Relaxed structures from a DFT study of these cases:
- an O vacancy with added 2 H near the interface of amorphous Al2O3 on amorphous InGaZnO4
- an O vacancy near the interface of amorphous Al2O3 on amorphous InGaZnO4

They can include metastable forms and reference structures, such as a clean host or a free molecule. Learned potentials proposed many of the starting structures, and made any amorphous part.

A periodic cell (Al52Ga20H2In20O157Zn20, charge +2), relaxed in r2SCAN:
271
Lattice="11 0 0 0 11 0 0 0 25.6374" pbc="T T T"
O 7.749 9.489 0.053
O 0.312 9.905 0.234
Ga 8.344 3.735 0.333
In 2.588 3.931 0.518
O 5.745 7.138 0.55
Zn 3.6 0.514 0.716
Zn 7.151 0.273 0.793
Ga 5.718 5.255 1.106
O 9.012 5.326 1.082
In 3.596 7.504 1.087
O 1.404 7.708 1.101
In 9.499 9.055 1.13
O 5.875 3.21 1.171
In 0.004 6.109 1.219
O 3.866 5.391 1.277
O 3.105 2.185 1.643
O 9.108 2.641 1.617
O 3.375 9.759 1.572
Zn 0.009 2.867 1.667
O 0.427 0.943 1.755
Zn 1.502 9.636 1.865
O 0.983 4.431 2.176
O 5.848 0.257 2.305
O 8.767 10.625 2.38
Ga 5.805 2.087 2.577
O 9.656 7.508 2.561
O 6.414 5.54 2.861
Zn 8.458 5.791 2.971
Ga 10.356 0.285 3.091
O 4.34 7.661 3.075
Ga 2.844 2.008 3.446
Zn 8.863 2.864 3.535
O 0.372 9.697 3.468
In 4.285 9.842 3.491
O 1.075 6.69 3.648
O 7.186 2.044 3.794
O 4.603 2.647 3.89
Zn 5.015 4.669 4.004
Ga 1.358 4.847 3.982
Ga 10.758 7.938 4
O 2.879 0.308 4.073
In 7.381 10.913 4.165
O 9.373 4.544 4.252
Zn 2.905 7.082 4.272
In 6.053 7.301 4.334
O 1.617 2.976 4.362
O 6.046 9.366 4.44
O 10.096 1.447 4.473
O 3.22 5.155 4.554
O 7.948 6.871 5.018
Zn 1.604 10.168 5.029
O 2.963 8.808 5.099
Ga 5.678 2.403 5.537
O 6.193 4.191 5.524
O 8.8 10.047 5.454
Zn 0.119 2.958 5.679
O 10.675 8.104 5.785
O 6.548 0.866 5.932
O 0.86 4.917 5.886
In 8.306 4.958 5.984
O 5.032 6.806 6.126
In 2.78 4.052 6.41
In 9.77 0.547 6.49
O 4.1 2.317 6.59
In 8.684 8.232 6.62
O 0.831 10.745 6.71
Zn 0.296 6.521 6.78
In 3.86 8.289 6.944
O 9.671 2.645 6.98
Zn 2.689 0.931 7.142
O 1.458 2.537 7.191
O 4.106 10.393 7.308
Zn 5.648 5.4 7.394
O 9.415 6.282 7.401
O 1.747 7.684 7.607
In 6.326 10.811 7.676
O 7.407 4.442 7.799
O 7.021 8.8 7.784
Ga 0.805 9.294 7.89
O 3.999 4.508 8.03
O 8.415 0.408 8.122
In 8.06 2.55 8.493
O 6.054 1.872 8.623
Ga 4.393 2.714 8.563
O 10.095 9.028 8.58
In 0.235 3.05 8.834
Zn 8.517 5.512 9.039
O 3.304 1.172 9.135
O 4.179 8.326 9.052
Ga 3.851 10.22 9.224
O 5.918 6.114 9.28
O 1.928 9.764 9.347
O 10.932 1.091 9.494
O 9.41 3.792 9.626
Zn 2.249 7.613 9.584
In 6.293 8.15 9.659
O 5.679 10.392 9.801
O 1.721 3.893 9.987
In 9.331 10.923 9.973
Zn 1.615 0.504 10.144
Ga 9.98 7.891 10.108
O 8.309 7.07 10.219
O 4.553 3.414 10.38
Ga 4.692 5.283 10.354
O 0.486 6.921 10.354
Zn 6.084 1.269 10.547
O 8.037 1.494 10.567
O 3.196 6.413 10.766
Ga 2.893 2.988 11.179
O 9.763 9.366 11.268
In 1.252 5.343 11.571
O 2.161 1.402 11.712
In 9.146 2.845 11.697
O 3.374 9.38 11.819
O 5.885 8.496 11.95
O 5.429 5.938 12.024
Zn 7.515 6.277 11.958
Ga 4.216 7.52 11.974
O 10.928 3.716 12.146
O 5.211 1.233 12.237
O 8.11 4.536 12.393
Zn 4.995 10.338 12.386
O 2.85 4.225 12.512
O 10.117 1.124 12.762
Ga 0.937 1.3 13.065
Ga 9.791 8.919 13.061
O 8.294 7.739 13.197
Ga 2.274 9.14 13.31
Zn 4.345 4.894 13.428
O 0.544 8.267 13.391
O 3.243 7.376 13.505
Ga 5.923 2.05 13.684
O 0.656 5.577 13.66
Ga 6.688 8.443 13.748
O 7.782 2.203 13.78
Al 10.993 3.994 13.894
O 1.486 10.763 13.913
O 5.865 3.852 14.025
Al 7.746 4.073 14.056
O 6.248 10.196 14.057
O 0.971 2.604 14.339
O 9.467 9.935 14.537
Al 0.668 6.977 14.628
In 9.3 1.063 14.77
O 9.468 3.879 14.828
O 7.458 5.582 15.046
O 3.084 9.25 15.112
O 5.734 7.622 15.216
O 4.119 5.711 15.335
Al 3.636 7.524 15.313
O 5.318 1.459 15.375
O 10.207 7.239 15.56
Al 1.904 10.449 15.646
Al 6.188 10.941 15.655
O 3.057 3.408 15.837
Al 5.816 5.69 15.821
O 1.969 6.788 15.764
Al 8.662 6.485 16.023
Al 9.809 8.975 15.985
Al 1.382 2.539 16.095
Al 2.469 5.063 16.099
O 7.836 0.295 16.22
O 2.22 1.008 16.301
O 10.513 1.88 16.438
Al 4.587 2.768 16.404
O 0.687 4.274 16.368
O 8.191 8.237 16.357
O 0.42 9.677 16.384
Al 9.84 3.595 16.66
O 5.732 4.106 16.782
O 5.53 9.777 16.797
Al 6.501 8.223 16.903
O 8.075 2.823 17.197
O 8.931 5.164 17.202
O 3.958 7.691 17.281
O 6.629 6.394 17.374
Al 7.283 4.333 17.599
Al 7.921 1.174 17.749
O 2.692 10.183 17.718
Al 4.163 9.341 17.81
O 4.276 1.936 17.926
O 2.584 5.227 17.869
Al 2.62 1.062 18.136
O 1.52 2.542 18.101
Al 0.943 9.584 18.094
Al 2.724 6.898 18.305
O 10.28 3.506 18.522
Al 1.129 4.324 18.495
O 6.491 0.593 18.638
O 1.363 7.956 18.585
O 10.188 9.104 18.644
Al 10.873 1.81 18.694
O 6.732 8.518 18.695
O 9.304 0.837 18.795
O 0.822 0.192 18.876
O 0.12 5.756 18.925
Al 7.201 6.813 19.115
Al 9.459 5.043 19.21
O 7.474 4.713 19.329
O 8.926 6.828 19.348
Al 10.675 7.445 19.296
Al 5.093 1.552 19.466
O 4.55 9.381 19.61
Al 6.381 10.025 19.684
Al 9.501 10.332 19.698
O 3.319 0.904 19.909
O 3.454 6.759 19.924
O 1.899 4.229 20.296
O 5.95 6.394 20.334
O 0.423 1.921 20.491
O 5.899 2.862 20.502
O 7.979 10.13 20.49
Al 0.992 0.219 20.717
Al 4.82 7.779 20.67
Al 6.238 4.656 20.75
O 5.589 0.375 20.865
O 2.067 9.761 20.884
Al 3.762 10.487 20.939
O 9.751 4.719 20.958
Al 2.889 5.494 21.005
O 0.038 7.509 21.045
O 10.421 10.41 21.182
Al 1.32 3.026 21.454
O 6.135 8.746 21.485
Al 6.578 1.682 21.813
O 4.335 4.74 21.814
Al 0.014 5.799 21.811
Al 1.632 8.174 21.766
O 3.61 8.189 22.001
O 1.785 6.298 22.128
Al 7.469 9.643 22.071
O 8.251 2.34 22.242
O 7.193 4.872 22.327
Al 8.876 4.159 22.388
O 1.093 0.526 22.535
O 2.731 2.474 22.49
O 0.455 3.995 22.634
H 4.702 5.817 22.83
O 3.912 10.902 22.776
Al 4.158 3.368 22.943
Al 10.785 10.373 22.91
O 6.998 0.103 23.007
O 5.618 2.389 23.148
O 9.724 5.905 23.124
O 8.838 9.051 23.195
Al 2.551 0.886 23.331
O 0.763 8.892 23.293
O 5.112 6.443 23.519
Al 4.171 8.006 23.619
Al 6.779 5.81 23.791
Al 5.384 10.839 23.778
Al 8.723 1.725 23.863
Al 9.124 7.284 23.953
H 8.579 9.514 24.038
O 10.008 0.5 24.168
O 9.339 3.508 24.196
O 5.453 9.098 24.241
Al 0.132 3.914 24.332
O 4.095 3.494 24.703
O 2.868 8.034 24.75
O 2.197 0.529 24.979
Al 5.724 2.596 25.046
Al 1.062 8.383 25.013
O 6.765 4.63 25.124
O 5.216 0.799 25.246
O 7.536 1.924 25.188
O 1.01 5.138 25.22
O 10.25 7.649 25.25
Al 6.655 8.209 25.208
O 0.601 2.554 25.347
Al 0.506 0.739 25.55

A periodic cell (Al52Ga20H2In20O157Zn20, charge +2), relaxed in r2SCAN:
271
Lattice="11 0 0 0 11 0 0 0 25.6374" pbc="T T T"
O 0.278 9.922 0.284
In 2.571 3.963 0.499
Zn 6.856 0.081 0.654
Zn 3.634 0.502 0.741
Ga 8.101 3.58 0.651
O 5.813 7.273 0.81
Ga 5.741 5.392 1.115
In 3.581 7.524 1.107
O 1.381 7.685 1.096
In 9.39 9.037 1.143
O 6.123 3.201 1.236
O 8.947 5.181 1.155
O 3.883 5.409 1.243
In 10.929 6.096 1.177
O 3.166 2.222 1.609
O 3.342 9.732 1.565
Zn 10.972 2.888 1.668
O 0.468 0.968 1.798
O 9.115 2.503 1.752
Zn 1.479 9.597 1.887
O 0.994 4.451 2.099
O 5.657 0.241 2.18
O 8.8 10.516 2.517
Ga 5.82 2.016 2.588
O 9.668 7.442 2.552
O 6.41 5.516 2.905
Zn 8.463 5.752 3.038
Ga 10.39 0.274 3.12
O 4.32 7.653 3.115
Ga 2.857 1.982 3.401
O 0.393 9.663 3.498
In 4.322 9.828 3.471
Zn 8.854 2.744 3.667
O 1.119 6.658 3.655
O 7.163 1.894 3.837
O 4.62 2.61 3.882
Ga 1.375 4.815 3.942
Zn 5.037 4.624 4.032
Ga 10.785 7.89 3.983
O 2.906 0.289 4.056
O 1.582 2.937 4.263
O 9.352 4.461 4.289
Zn 2.925 7.059 4.334
In 6.079 7.294 4.316
O 6.126 9.364 4.362
In 7.536 10.852 4.357
O 3.228 5.106 4.548
O 10.082 1.352 4.568
O 7.968 6.842 5.035
Zn 1.639 10.13 5.01
O 3.021 8.799 5.146
Ga 5.696 2.32 5.542
O 6.212 4.112 5.544
Zn 0.099 2.846 5.627
O 8.872 10.044 5.722
O 0.846 4.829 5.845
O 10.712 8.022 5.768
O 6.603 0.832 6.046
In 8.295 4.925 6.005
O 5.064 6.752 6.11
In 2.768 3.985 6.367
O 4.089 2.254 6.555
Zn 0.321 6.436 6.746
In 8.744 8.169 6.7
O 0.934 10.666 6.732
In 9.879 0.46 6.851
In 3.934 8.241 6.972
Zn 2.722 0.837 7.103
O 1.459 2.468 7.136
O 9.68 2.593 7.055
Zn 5.636 5.336 7.39
O 9.445 6.191 7.402
O 4.176 10.327 7.371
O 1.819 7.558 7.587
O 7.404 4.415 7.829
O 7.002 8.74 7.804
Ga 0.863 9.158 7.837
In 6.368 10.774 7.793
O 3.966 4.453 8.011
O 8.393 0.369 8.388
O 10.143 8.86 8.439
In 8.022 2.535 8.534
Ga 4.337 2.663 8.529
O 6.003 1.859 8.629
In 0.218 3.038 8.751
Zn 8.528 5.493 9.045
O 3.276 1.127 9.093
O 4.195 8.253 9.099
O 10.885 1.003 9.252
O 5.898 6.051 9.282
O 1.925 9.681 9.332
Ga 3.84 10.142 9.277
Zn 2.23 7.513 9.573
O 9.449 3.811 9.65
In 6.303 8.088 9.663
O 5.633 10.382 9.923
Zn 1.567 0.488 9.976
O 1.645 3.866 9.997
Ga 9.967 7.899 10.04
O 8.293 7.053 10.212
Ga 4.663 5.233 10.339
O 0.444 6.883 10.35
In 9.326 0.184 10.374
O 4.49 3.364 10.384
Zn 5.961 1.382 10.559
O 7.89 1.725 10.634
O 3.154 6.326 10.78
Ga 2.828 2.966 11.18
O 9.703 9.335 11.215
O 2.095 1.349 11.592
In 1.162 5.287 11.576
In 9.128 3.012 11.69
O 3.396 9.332 11.753
Ga 4.197 7.468 11.949
O 5.388 5.88 12.023
Zn 7.481 6.343 11.97
O 5.896 8.418 11.979
Zn 5.057 10.294 12.246
O 10.035 0.967 12.344
O 5.146 1.206 12.267
O 10.988 3.547 12.296
O 8.117 4.636 12.456
O 2.758 4.14 12.584
Ga 0.806 1.249 12.866
Ga 9.776 8.942 13.013
O 8.29 7.769 13.242
Ga 2.272 9.138 13.232
O 0.523 8.29 13.33
Zn 4.318 4.826 13.405
O 3.214 7.376 13.474
O 0.449 5.6 13.56
Ga 5.938 1.991 13.678
O 7.806 2.186 13.729
Ga 6.668 8.452 13.78
O 1.453 10.756 13.789
O 5.851 3.799 14.019
Al 0 3.967 14.074
Al 7.697 4.075 14.071
O 6.27 10.209 14.064
O 0.556 2.237 14.389
Al 0.614 6.986 14.537
O 9.49 10.034 14.47
In 9.353 1.156 14.762
O 9.364 3.809 14.871
O 7.412 5.592 15.056
O 3.019 9.252 15.078
O 5.703 7.619 15.234
O 4.076 5.697 15.316
Al 3.57 7.522 15.281
O 5.341 1.46 15.391
O 10.181 7.295 15.505
Al 1.824 10.463 15.527
O 1.912 6.761 15.663
Al 6.22 10.948 15.668
O 3.014 3.371 15.768
Al 5.768 5.726 15.825
O 0.646 4.243 15.9
Al 9.776 9.03 15.908
Al 2.392 5.038 16.016
Al 8.647 6.526 15.966
Al 1.33 2.497 16.068
O 7.871 0.359 16.223
O 2.166 0.972 16.283
O 8.167 8.281 16.306
Al 4.571 2.777 16.373
O 0.37 9.725 16.356
O 10.481 1.936 16.632
Al 9.771 3.645 16.682
O 5.697 4.136 16.79
O 5.526 9.777 16.793
Al 6.5 8.237 16.91
O 8.954 5.241 17.176
O 3.888 7.693 17.236
O 8.064 2.904 17.268
O 6.622 6.406 17.39
Al 7.257 4.429 17.605
Al 7.909 1.23 17.767
O 2.35 5.255 17.796
Al 4.138 9.34 17.785
O 2.668 10.175 17.759
O 4.24 1.937 17.89
O 1.533 2.62 18.028
Al 2.586 1.06 18.11
Al 0.913 9.616 18.064
Al 2.676 6.901 18.278
O 10.368 3.675 18.517
O 1.265 7.919 18.486
O 6.476 0.611 18.617
Al 10.857 1.865 18.587
O 6.767 8.534 18.692
O 10.189 9.193 18.701
O 0.815 0.26 18.817
O 9.279 0.943 18.845
Al 1.22 4.28 18.787
Al 7.231 6.834 19.13
O 7.491 4.779 19.343
Al 9.445 5.072 19.324
O 8.992 6.85 19.297
Al 5.071 1.583 19.43
Al 10.679 7.547 19.371
O 0.249 5.722 19.53
O 4.545 9.395 19.578
Al 6.375 10.034 19.69
Al 9.499 10.435 19.733
O 3.511 6.757 19.84
O 3.26 0.946 19.899
O 2.195 4.138 20.318
O 0.488 2.037 20.401
O 5.994 6.448 20.359
O 5.897 2.876 20.459
O 7.975 10.191 20.498
Al 1.03 0.311 20.657
Al 4.833 7.812 20.661
O 5.534 0.397 20.823
Al 6.149 4.692 20.797
O 2.061 9.807 20.87
Al 3.756 10.526 20.913
Al 3.029 5.534 21.02
O 9.608 4.794 21.099
O 0.014 7.705 21.087
O 10.445 10.552 21.185
O 6.128 8.824 21.438
Al 1.477 2.983 21.469
Al 0.121 5.826 21.545
Al 6.515 1.657 21.783
O 4.461 4.789 21.797
Al 1.63 8.244 21.787
O 1.829 6.368 21.981
O 3.634 8.197 21.995
O 8.223 2.167 22.143
Al 7.466 9.679 22.075
Al 8.733 3.885 22.261
O 7.182 4.784 22.322
O 1.134 0.684 22.479
O 2.846 2.517 22.546
O 0.619 4.045 22.533
O 3.889 10.95 22.736
Al 10.856 10.487 22.894
O 6.929 0.11 22.995
Al 4.231 3.482 22.972
O 5.654 2.446 23.138
O 10.341 6.226 23.204
O 8.789 9.055 23.194
O 0.809 9.015 23.327
Al 2.579 0.943 23.354
Al 4.183 8.046 23.63
Al 8.756 1.737 23.844
Al 6.874 5.784 23.765
O 5.545 6.908 23.832
Al 5.329 10.925 23.764
O 9.398 3.49 23.913
H 0.065 6.096 23.869
Al 9.133 7.306 23.933
H 8.509 9.48 24.056
O 10.042 0.526 24.159
Al 0.142 3.833 24.197
O 5.273 9.285 24.377
O 4.131 3.56 24.733
O 2.837 7.969 24.729
O 2.205 0.523 24.985
Al 5.779 2.707 25.031
Al 1.058 8.44 25.044
O 6.679 4.638 25.125
O 0.889 5.152 25.113
Al 6.432 8.128 25.087
O 5.224 0.914 25.221
O 7.584 1.993 25.155
O 0.592 2.558 25.333
O 10.206 7.682 25.295
Al 0.526 0.739 25.598
O 7.656 9.395 25.608

A periodic cell (Al52Ga20H2In20O157Zn20, charge +2), relaxed in r2SCAN:
271
Lattice="11 0 0 0 11 0 0 0 25.6374" pbc="T T T"
Ga 8.415 3.724 0.19
O 7.583 9.328 0.159
O 0.269 9.924 0.264
In 2.589 3.957 0.464
Zn 3.557 0.51 0.737
O 5.862 7.3 0.761
Zn 6.574 10.782 0.791
Ga 5.727 5.142 1.129
O 9.014 5.305 1.062
In 10.956 6.118 1.145
In 3.497 7.52 1.129
O 1.365 7.709 1.098
In 9.408 9.056 1.133
O 5.855 3.181 1.194
O 3.898 5.442 1.171
O 9.115 2.65 1.546
O 3.074 2.22 1.606
Zn 0.009 2.88 1.626
H 6.119 7.627 1.632
O 3.338 9.723 1.599
O 0.417 0.956 1.743
Zn 1.463 9.684 1.86
O 1.003 4.46 2.099
O 5.513 0.267 2.263
Ga 5.825 2.038 2.583
O 9.67 7.467 2.571
O 8.815 10.5 2.567
O 6.421 5.551 2.858
Zn 8.486 5.727 2.927
Ga 10.398 0.286 3.12
O 4.423 7.665 3.08
Ga 2.871 1.997 3.412
Zn 8.852 2.797 3.46
O 0.416 9.684 3.503
In 4.319 9.854 3.522
O 1.166 6.693 3.65
O 7.198 1.904 3.773
O 4.629 2.638 3.886
Ga 1.381 4.838 3.926
Zn 5.067 4.657 4.045
Ga 10.806 7.903 3.974
O 2.896 0.313 4.094
O 9.316 4.481 4.229
O 1.627 2.966 4.3
Zn 2.983 7.069 4.31
O 6.183 9.395 4.332
In 6.112 7.332 4.425
In 7.609 10.896 4.398
O 10.055 1.437 4.486
O 3.248 5.129 4.527
Zn 1.638 10.117 5.016
O 7.976 6.868 5.117
O 3.061 8.803 5.131
Ga 5.681 2.337 5.543
O 6.224 4.122 5.541
Zn 0.07 2.828 5.591
O 0.83 4.838 5.816
O 10.738 8.041 5.765
O 8.915 10.099 5.8
O 6.603 0.86 6.037
In 8.325 4.923 5.988
O 5.043 6.753 6.14
In 2.748 3.968 6.328
O 4.078 2.246 6.548
Zn 0.339 6.443 6.73
In 8.774 8.188 6.725
O 0.964 10.661 6.749
In 9.919 0.466 6.986
In 3.916 8.241 6.999
Zn 2.716 0.838 7.093
O 1.433 2.468 7.127
O 9.67 2.596 7.066
Zn 5.637 5.326 7.406
O 9.48 6.193 7.407
O 4.182 10.327 7.377
O 1.832 7.56 7.598
O 7.419 4.44 7.819
O 7.005 8.752 7.808
In 6.365 10.789 7.789
Ga 0.875 9.153 7.851
O 3.947 4.452 7.974
O 8.362 0.38 8.44
In 8.007 2.557 8.546
Ga 4.319 2.676 8.519
O 10.153 8.877 8.459
O 5.991 1.878 8.624
In 0.211 3.062 8.742
Zn 8.55 5.512 9.038
O 3.263 1.135 9.085
O 4.194 8.264 9.119
O 10.856 0.997 9.22
O 5.889 6.052 9.293
O 1.927 9.687 9.346
Ga 3.84 10.156 9.286
Zn 2.233 7.525 9.599
O 9.447 3.822 9.657
In 6.304 8.093 9.665
O 5.627 10.401 9.931
Zn 1.548 0.502 9.958
O 1.63 3.879 10.002
Ga 9.97 7.92 10.068
O 8.298 7.066 10.216
In 9.306 0.205 10.414
O 4.476 3.373 10.375
Ga 4.668 5.238 10.367
O 0.448 6.904 10.375
Zn 5.947 1.401 10.558
O 7.875 1.758 10.655
O 3.156 6.33 10.796
Ga 2.816 2.975 11.176
O 9.703 9.352 11.247
O 2.07 1.36 11.575
In 1.162 5.299 11.598
In 9.124 3.037 11.702
O 3.404 9.328 11.766
O 5.39 5.881 12.042
Zn 7.486 6.359 11.98
Ga 4.204 7.472 11.964
O 5.907 8.415 11.982
Zn 5.064 10.298 12.25
O 5.138 1.213 12.269
O 10.979 3.572 12.309
O 10.036 0.981 12.356
O 8.114 4.653 12.474
O 2.76 4.142 12.584
Ga 0.811 1.251 12.878
Ga 9.78 8.953 13.051
Ga 2.278 9.133 13.243
O 8.296 7.777 13.259
Zn 4.309 4.83 13.425
O 0.526 8.293 13.354
O 3.217 7.369 13.487
O 0.466 5.604 13.593
Ga 5.935 1.996 13.679
O 7.802 2.19 13.737
Ga 6.67 8.451 13.793
O 1.47 10.761 13.788
O 5.848 3.803 14.028
Al 0 3.973 14.093
Al 7.695 4.08 14.086
O 6.262 10.208 14.064
O 0.58 2.253 14.392
O 9.5 10.036 14.517
Al 0.617 6.995 14.569
In 9.34 1.159 14.786
O 9.363 3.802 14.884
O 7.415 5.596 15.07
O 3.038 9.255 15.08
O 5.702 7.619 15.243
O 4.076 5.698 15.332
Al 3.579 7.524 15.296
O 5.327 1.458 15.384
O 10.188 7.296 15.544
Al 1.845 10.469 15.525
O 1.92 6.768 15.689
Al 6.201 10.945 15.668
O 3.007 3.378 15.772
Al 5.77 5.729 15.835
O 0.638 4.242 15.933
Al 2.388 5.042 16.037
Al 8.648 6.526 15.989
Al 9.791 9.032 15.972
Al 1.331 2.494 16.079
O 7.846 0.362 16.227
O 2.174 0.972 16.293
O 8.164 8.279 16.323
O 0.411 9.718 16.348
Al 4.569 2.784 16.367
O 10.482 1.927 16.629
Al 9.77 3.635 16.701
O 5.699 4.136 16.789
O 5.528 9.774 16.805
Al 6.5 8.235 16.928
O 8.949 5.23 17.189
O 8.056 2.895 17.281
O 3.905 7.688 17.26
O 6.619 6.403 17.403
Al 7.254 4.425 17.61
Al 7.887 1.222 17.772
O 2.354 5.244 17.82
Al 4.159 9.333 17.819
O 2.695 10.175 17.772
O 4.245 1.952 17.882
O 1.526 2.604 18.046
Al 2.596 1.054 18.122
Al 0.945 9.606 18.057
Al 2.698 6.888 18.303
O 10.351 3.643 18.543
O 1.285 7.907 18.485
O 6.461 0.597 18.638
Al 10.856 1.833 18.602
O 10.17 9.153 18.596
O 6.754 8.524 18.715
O 0.822 0.233 18.833
O 9.274 0.91 18.814
Al 1.206 4.267 18.794
Al 7.228 6.824 19.147
O 8.987 6.84 19.305
Al 10.683 7.524 19.334
Al 5.068 1.565 19.416
O 7.475 4.781 19.351
Al 9.424 5.05 19.357
O 0.223 5.697 19.525
O 4.558 9.384 19.621
Al 6.376 10.019 19.746
Al 9.479 10.379 19.661
O 3.331 0.939 19.88
O 3.529 6.731 19.867
O 2.158 4.115 20.34
O 0.47 1.984 20.425
O 5.92 2.877 20.428
O 6.009 6.445 20.406
O 7.976 10.2 20.486
Al 0.955 0.247 20.711
Al 4.855 7.807 20.703
Al 6.156 4.686 20.811
O 5.575 0.392 20.875
O 2.074 9.794 20.862
Al 3.744 10.524 20.916
Al 3.025 5.498 21.036
O 0.058 7.702 21.033
O 9.552 4.807 21.136
O 10.41 10.463 21.11
Al 1.41 2.973 21.482
Al 0.091 5.846 21.538
O 6.176 8.827 21.479
Al 6.548 1.706 21.693
O 4.449 4.694 21.79
Al 1.649 8.217 21.781
O 1.819 6.329 21.989
O 3.642 8.164 22.014
Al 7.609 9.599 22.088
O 8.229 2.204 22.206
Al 8.754 3.915 22.394
O 7.142 4.753 22.372
O 0.999 0.531 22.531
O 0.512 4.018 22.53
O 2.748 2.441 22.559
O 3.853 10.908 22.738
Al 4.193 3.353 22.935
Al 10.631 10.253 22.869
O 9.038 9.063 22.974
O 7.106 0.09 23.061
O 5.554 2.203 23.095
O 10.315 6.31 23.165
Al 2.47 0.833 23.333
O 0.826 8.932 23.311
Al 5.364 0.008 23.68
Al 4.198 8.102 23.652
Al 8.409 1.254 23.764
Al 6.835 5.802 23.768
H 0.02 6.183 23.832
Al 9.182 7.518 23.848
O 5.476 6.88 23.918
O 9.346 3.859 24.102
O 9.941 0.448 24.159
Al 0.135 3.884 24.219
O 5.384 9.319 24.27
O 4.168 3.517 24.687
O 2.873 8.054 24.773
Al 6.552 8.131 24.936
O 2.158 0.508 24.993
O 7.531 2.106 25.024
Al 1.056 8.455 25.035
Al 5.757 2.607 25.07
O 0.988 5.153 25.11
O 6.747 4.71 25.176
O 5.229 0.826 25.259
O 0.549 2.55 25.279
O 10.225 7.706 25.28
Al 0.429 0.734 25.51
